Relaxed structures: Fm-3m Cu(111) on I-42d CuInS2(101)

12 cells of Cu(111) on 2 of CuInS2(101), with [2-31] along [11-1]; the film is strained by +3.4% and −0.5% in the plane and −0.8% along its normal. The learned potential PET-MAD placed the film on the substrate, for up to three pairs of terminations. DFT then relaxed up to 6 Å on each side of the interface, with the rest of the substrate held and the rest of the film rigid, and the same atoms of each slab alone.

The interface (Cu92In20S40), relaxed in r2SCAN+rVV10:
152
Lattice="-2.7485 6.1944 0 -8.2456 -6.1944 0 0 0 50.4" pbc="T T F"
S -6.781 -4.136 7.519
S -4.032 2.058 7.519
Cu -8.252 -5.532 8.156
Cu -5.503 0.663 8.156
Cu -7.936 -2.775 8.807
Cu -5.187 3.42 8.807
S -7.004 -0.626 8.986
S -1.507 -0.626 8.986
In -8.35 1.441 9.567
In -2.853 1.441 9.567
S -9.519 -2.957 10.351
S -4.022 -2.957 10.351
In -5.496 -1.04 10.935
In -2.747 5.154 10.935
S -9.6 0.859 11.674
S -4.103 0.859 11.674
Cu -8.233 -3.565 12.157
Cu -5.484 2.629 12.157
S -7.031 -1.709 12.769
S -4.282 4.486 12.769
Cu -8.246 0.145 13.385
Cu -2.748 0.145 13.385
S -6.871 1.927 13.857
S -1.374 1.927 13.857
In -5.497 -2.343 14.616
In -2.748 3.852 14.616
S -9.46 -0.489 15.232
S -3.963 -0.489 15.232
In -8.246 -4.83 15.848
In -5.497 1.364 15.848
S -6.871 -2.906 16.607
S -4.123 3.289 16.607
Cu -8.246 -1.123 17.079
Cu -2.748 -1.123 17.079
S -7.031 0.73 17.695
S -1.534 0.73 17.695
Cu -5.497 -3.61 18.311
Cu -2.748 2.584 18.311
S -9.62 -1.828 18.784
S -4.123 -1.828 18.784
In -8.246 -6.098 19.543
In -5.497 0.097 19.543
S -6.712 -4.244 20.158
S -3.963 1.95 20.158
In -8.246 -2.391 20.774
In -5.497 3.803 20.774
S -6.871 -0.467 21.533
S -1.374 -0.467 21.533
Cu -8.246 1.316 22.006
Cu -2.748 1.316 22.006
S -4.282 -3.025 22.621
S -1.534 3.17 22.621
Cu -5.497 -1.171 23.237
Cu -2.748 5.023 23.237
S -9.62 0.611 23.71
S -4.123 0.611 23.71
In -8.246 -3.659 24.469
In -5.497 2.536 24.469
S -6.712 -1.805 25.085
S -3.963 4.389 25.085
In -8.246 0.048 25.7
In -2.748 0.048 25.7
S -6.848 1.934 26.473
S -1.34 1.937 26.471
Cu -5.411 -2.433 26.882
Cu -2.667 3.747 26.871
S -9.808 -0.557 27.532
S -4.246 -0.584 27.565
Cu -8.282 -4.919 28.284
Cu -5.564 1.198 28.272
S -6.865 -3.121 28.51
S -4.096 2.966 28.488
In -8.192 -1.193 29.3
In -2.508 -1.217 29.256
S -6.818 0.679 30.13
S -1.179 0.64 30.167
In -5.894 -3.787 30.686
In -3.306 2.107 30.68
S -9.676 -2.095 31.096
S -4.14 -1.697 31.076
Cu -0.528 0.144 32.662
Cu -7.08 0.61 32.713
Cu -8.913 -3.492 32.805
Cu -2.552 -1.473 32.829
Cu -4.818 -0.369 32.826
Cu -4.991 2.162 32.843
Cu -4.578 -3.038 32.933
Cu -6.881 -1.995 32.881
Cu -9.157 -0.836 32.877
Cu -3.03 3.754 32.875
Cu -6.662 -4.53 32.959
Cu -2.773 1.141 32.988
Cu -8.171 -4.761 34.83
Cu -6.301 -0.61 34.824
Cu -1.936 -0.131 34.846
Cu -6.516 1.937 34.849
Cu -6.061 -3.184 34.938
Cu -8.36 -2.168 34.884
Cu -4.015 -1.644 34.902
Cu -8.568 0.409 34.874
Cu -4.251 0.905 34.917
Cu -2.159 2.511 34.908
Cu -4.468 3.517 34.877
Cu -2.409 5.091 34.854
Cu -7.542 -3.43 36.907
Cu -9.821 -2.368 36.915
Cu -5.473 -1.853 36.925
Cu -7.753 -0.836 36.91
Cu -3.398 -0.326 36.919
Cu -10.056 0.203 36.896
Cu -5.712 0.704 36.913
Cu -1.353 1.216 36.908
Cu -7.988 1.736 36.913
Cu -3.642 2.261 36.913
Cu -5.929 3.287 36.906
Cu -3.863 4.847 36.91
Cu -6.717 -4.662 38.94
Cu -9.007 -3.63 38.94
Cu -4.655 -3.114 38.94
Cu -6.946 -2.081 38.94
Cu -2.594 -1.565 38.94
Cu -9.236 -1.049 38.94
Cu -4.884 -0.533 38.94
Cu -0.532 -0.017 38.94
Cu -7.175 0.499 38.94
Cu -2.823 1.016 38.94
Cu -5.113 2.048 38.94
Cu -3.052 3.597 38.94
Cu -8.184 -4.861 40.953
Cu -6.122 -3.312 40.953
Cu -8.412 -2.28 40.953
Cu -4.061 -1.764 40.953
Cu -6.351 -0.731 40.953
Cu -1.999 -0.215 40.953
Cu -8.642 0.301 40.953
Cu -4.29 0.817 40.953
Cu -6.58 1.85 40.953
Cu -2.228 2.366 40.953
Cu -4.519 3.398 40.953
Cu -2.457 4.947 40.953
Cu -7.59 -3.51 42.955
Cu -9.88 -2.478 42.955
Cu -5.529 -1.962 42.955
Cu -7.819 -0.929 42.955
Cu -3.467 -0.413 42.955
Cu -10.109 0.103 42.955
Cu -5.758 0.619 42.955
Cu -1.406 1.136 42.955
Cu -8.048 1.652 42.955
Cu -3.696 2.168 42.955
Cu -5.987 3.2 42.955
Cu -3.925 4.749 42.955

The strained slab of Fm-3m Cu(111) alone (Cu72), relaxed in r2SCAN+rVV10:
72
Lattice="-2.7485 6.1944 0 -8.2456 -6.1944 0 0 0 24" pbc="T T F"
Cu -6.664 -4.534 6.956
Cu -8.954 -3.501 6.956
Cu -4.602 -2.985 6.957
Cu -6.893 -1.953 6.956
Cu -2.541 -1.436 6.957
Cu -9.183 -0.92 6.956
Cu -4.831 -0.404 6.956
Cu -0.479 0.113 6.956
Cu -7.122 0.629 6.956
Cu -2.77 1.145 6.956
Cu -5.061 2.177 6.956
Cu -2.999 3.725 6.955
Cu -8.136 -4.74 8.961
Cu -6.075 -3.192 8.961
Cu -8.366 -2.159 8.961
Cu -4.014 -1.643 8.962
Cu -6.304 -0.611 8.961
Cu -1.952 -0.094 8.962
Cu -8.595 0.421 8.961
Cu -4.243 0.937 8.961
Cu -6.533 1.97 8.961
Cu -2.182 2.486 8.961
Cu -4.472 3.518 8.961
Cu -2.411 5.066 8.96
Cu -7.542 -3.407 10.987
Cu -9.832 -2.375 10.986
Cu -5.48 -1.859 10.987
Cu -7.771 -0.826 10.986
Cu -3.419 -0.31 10.987
Cu -10.061 0.206 10.986
Cu -5.709 0.722 10.986
Cu -1.357 1.239 10.987
Cu -8 1.755 10.986
Cu -3.648 2.27 10.987
Cu -5.938 3.303 10.986
Cu -3.877 4.852 10.986
Cu -6.725 -4.647 13.009
Cu -9.016 -3.614 13.009
Cu -4.664 -3.098 13.009
Cu -6.954 -2.066 13.009
Cu -2.603 -1.55 13.009
Cu -9.245 -1.034 13.009
Cu -4.893 -0.517 13.009
Cu -0.541 -0.001 13.009
Cu -7.183 0.515 13.009
Cu -2.832 1.031 13.009
Cu -5.122 2.064 13.009
Cu -3.061 3.612 13.009
Cu -8.192 -4.845 15.022
Cu -6.131 -3.297 15.022
Cu -8.421 -2.264 15.022
Cu -4.069 -1.748 15.022
Cu -6.36 -0.716 15.022
Cu -2.008 -0.199 15.022
Cu -8.65 0.317 15.022
Cu -4.298 0.833 15.022
Cu -6.589 1.865 15.022
Cu -2.237 2.382 15.022
Cu -4.527 3.414 15.022
Cu -2.466 4.963 15.022
Cu -7.598 -3.495 17.024
Cu -9.889 -2.462 17.024
Cu -5.537 -1.946 17.024
Cu -7.827 -0.914 17.024
Cu -3.476 -0.397 17.024
Cu -10.118 0.119 17.024
Cu -5.766 0.635 17.024
Cu -1.414 1.151 17.024
Cu -8.057 1.667 17.024
Cu -3.705 2.184 17.024
Cu -5.995 3.216 17.024
Cu -3.934 4.765 17.024

The interface (Cu92In20S40), relaxed in r2SCAN+rVV10:
152
Lattice="-2.7485 6.1944 0 -8.2456 -6.1944 0 0 0 50.4" pbc="T T F"
S -6.893 -0.528 7.547
S -1.396 -0.528 7.547
S -9.383 -2.906 8.748
S -3.886 -2.906 8.748
In -7.856 1.217 8.831
In -2.358 1.217 8.831
In -5.48 -1.175 9.412
In -2.731 5.019 9.412
S -9.729 0.827 10.329
S -4.232 0.827 10.329
Cu -8.348 -3.522 10.687
Cu -5.6 2.673 10.687
S -7.009 -1.733 11.331
S -4.26 4.461 11.331
Cu -8.227 0.115 11.933
Cu -2.73 0.115 11.933
S -6.885 1.922 12.443
S -1.388 1.922 12.443
In -5.497 -2.343 13.191
In -2.748 3.852 13.191
S -9.46 -0.489 13.807
S -3.963 -0.489 13.807
In -8.246 -4.83 14.422
In -5.497 1.364 14.422
S -6.871 -2.906 15.181
S -4.123 3.289 15.181
Cu -8.246 -1.123 15.654
Cu -2.748 -1.123 15.654
S -7.031 0.73 16.27
S -1.534 0.73 16.27
Cu -5.497 -3.61 16.886
Cu -2.748 2.584 16.886
S -9.62 -1.828 17.358
S -4.123 -1.828 17.358
In -8.246 -6.098 18.117
In -5.497 0.097 18.117
S -6.712 -4.244 18.733
S -3.963 1.95 18.733
In -8.246 -2.391 19.349
In -5.497 3.803 19.349
S -6.871 -0.467 20.108
S -1.374 -0.467 20.108
Cu -8.246 1.316 20.58
Cu -2.748 1.316 20.58
S -4.282 -3.025 21.196
S -1.534 3.17 21.196
Cu -5.497 -1.171 21.812
Cu -2.748 5.023 21.812
S -9.62 0.611 22.285
S -4.123 0.611 22.285
In -8.246 -3.659 23.043
In -5.497 2.536 23.043
S -6.712 -1.805 23.659
S -3.963 4.389 23.659
In -8.246 0.048 24.275
In -2.748 0.048 24.275
S -6.871 1.973 25.034
S -1.374 1.973 25.034
Cu -5.497 -2.439 25.507
Cu -2.748 3.755 25.507
S -9.78 -0.586 26.122
S -4.282 -0.586 26.122
Cu -8.248 -4.93 26.756
Cu -5.501 1.259 26.762
S -6.852 -3.162 27.188
S -4.114 3.033 27.188
In -8.222 -1.233 27.933
In -2.725 -1.228 27.932
S -6.68 0.589 28.635
S -1.21 0.627 28.608
In -5.435 -3.724 29.179
In -2.767 2.448 29.229
S -9.721 -1.704 29.868
S -4.233 -1.651 29.892
Cu -5.967 -0.262 30.718
Cu -0.331 -0.023 30.692
S -7.067 -4.404 30.923
Cu -4.942 4.493 30.936
Cu -7.809 -2.116 30.957
S -4.497 2.088 30.964
Cu -4.977 -1.721 32.712
Cu -7.239 -0.692 32.83
Cu -2.874 -0.209 32.797
Cu -9.566 0.269 32.766
Cu -5.212 0.804 32.831
Cu -0.884 1.321 32.81
Cu -7.511 1.813 32.84
Cu -3.144 2.367 32.813
Cu -3.405 4.958 32.824
Cu -6.989 -3.266 32.913
Cu -9.365 -2.273 32.87
Cu -5.491 3.365 32.951
Cu -8.28 -6.103 34.847
Cu -8.527 -3.531 34.848
Cu -4.221 -2.995 34.83
Cu -8.747 -0.917 34.83
Cu -4.383 -0.427 34.821
Cu -2.338 1.137 34.843
Cu -2.587 3.701 34.841
Cu -6.238 -4.574 34.863
Cu -6.462 -1.96 34.872
Cu -2.11 -1.455 34.883
Cu -6.676 0.626 34.865
Cu -4.629 2.142 34.894
Cu -7.697 -4.775 36.892
Cu -5.637 -3.23 36.892
Cu -7.936 -2.191 36.88
Cu -3.584 -1.683 36.884
Cu -10.214 -1.168 36.88
Cu -5.857 -0.642 36.88
Cu -1.507 -0.12 36.881
Cu -8.148 0.387 36.886
Cu -3.797 0.898 36.891
Cu -6.1 1.95 36.895
Cu -1.74 2.457 36.888
Cu -4.03 3.482 36.898
Cu -7.109 -3.44 38.916
Cu -9.4 -2.408 38.916
Cu -5.048 -1.891 38.916
Cu -7.339 -0.859 38.916
Cu -2.987 -0.343 38.916
Cu -9.629 0.173 38.916
Cu -5.277 0.69 38.916
Cu -0.925 1.206 38.916
Cu -7.568 1.722 38.916
Cu -3.216 2.238 38.916
Cu -5.506 3.271 38.916
Cu -3.445 4.819 38.916
Cu -6.286 -4.671 40.929
Cu -8.576 -3.638 40.929
Cu -4.224 -3.122 40.929
Cu -6.515 -2.09 40.929
Cu -2.163 -1.573 40.929
Cu -8.805 -1.057 40.929
Cu -4.454 -0.541 40.929
Cu -0.102 -0.025 40.929
Cu -6.744 0.491 40.929
Cu -2.392 1.008 40.929
Cu -4.683 2.04 40.929
Cu -2.621 3.589 40.929
Cu -7.754 -4.869 42.931
Cu -5.692 -3.32 42.931
Cu -7.983 -2.288 42.931
Cu -3.631 -1.771 42.931
Cu -10.273 -1.255 42.931
Cu -5.921 -0.739 42.931
Cu -1.569 -0.223 42.931
Cu -8.212 0.293 42.931
Cu -3.86 0.81 42.931
Cu -6.15 1.842 42.931
Cu -1.798 2.358 42.931
Cu -4.089 3.391 42.931
